Relaxed crystal structures

K2NaAlP2 (Ibam), relaxed in r2SCAN+rVV10:
{"group": "Ibam", "cell": {"a": 6.558, "b": 14.484, "c": 6.253}, "sites": [["K", "8j", 0.2361, 0.1764, 0], ["Na", "4a", 0, 0, 0.25], ["Al", "4b", 0.5, 0, 0.25], ["P", "8j", 0.1989, 0.4079, 0]]}

K2NaGaP2 (Ibam), relaxed in r2SCAN+rVV10:
{"group": "Ibam", "cell": {"a": 6.544, "b": 14.386, "c": 6.348}, "sites": [["K", "8j", 0.2411, 0.1741, 0], ["Na", "4a", 0, 0, 0.25], ["Ga", "4b", 0.5, 0, 0.25], ["P", "8j", 0.2001, 0.4075, 0]]}

K2CuInP2 (Ibam), relaxed in r2SCAN+rVV10:
{"group": "Ibam", "cell": {"a": 5.906, "b": 15.312, "c": 6.162}, "sites": [["K", "8j", 0.2436, 0.1765, 0], ["Cu", "4a", 0, 0, 0.25], ["In", "4b", 0.5, 0, 0.25], ["P", "8j", 0.2624, 0.4053, 0]]}

K2CdZnP2 (Ibam), relaxed in r2SCAN+rVV10:
{"group": "Ibam", "cell": {"a": 6.115, "b": 15.212, "c": 6.091}, "sites": [["K", "8j", 0.2549, 0.1763, 0], ["Zn", "4a", 0, 0, 0.25], ["Cd", "4b", 0.5, 0, 0.25], ["P", "8j", 0.2723, 0.4036, 0]]}

K2HgCdP2 (Ibam), relaxed in r2SCAN+rVV10:
{"group": "Ibam", "cell": {"a": 6.277, "b": 15.396, "c": 6.311}, "sites": [["K", "8j", 0.242, 0.1752, 0], ["Hg", "4a", 0, 0, 0.25], ["Cd", "4b", 0.5, 0, 0.25], ["P", "8j", 0.2448, 0.3965, 0]]}

KHgP (P63/mmc), relaxed in r2SCAN+rVV10:
{"group": "P6_3/mmc", "cell": {"a": 4.383, "c": 9.716}, "sites": [["K", "2a", 0, 0, 0], ["Hg", "2c", "1/3", "2/3", 0.25], ["P", "2d", "1/3", "2/3", 0.75]]}

K2NbRhP2 (Ibam), relaxed in r2SCAN+rVV10:
{"group": "Ibam", "cell": {"a": 6.053, "b": 14.369, "c": 6.174}, "sites": [["K", "8j", 0.2225, 0.1825, 0], ["Rh", "4a", 0, 0, 0.25], ["Nb", "4b", 0.5, 0, 0.25], ["P", "8j", 0.2512, 0.4213, 0]]}

K2LiInP2 (Ibam), relaxed in r2SCAN+rVV10:
{"group": "Ibam", "cell": {"a": 6.237, "b": 14.913, "c": 6.389}, "sites": [["K", "8j", 0.2331, 0.1757, 0], ["Li", "4a", 0, 0, 0.25], ["In", "4b", 0.5, 0, 0.25], ["P", "8j", 0.2396, 0.4035, 0]]}
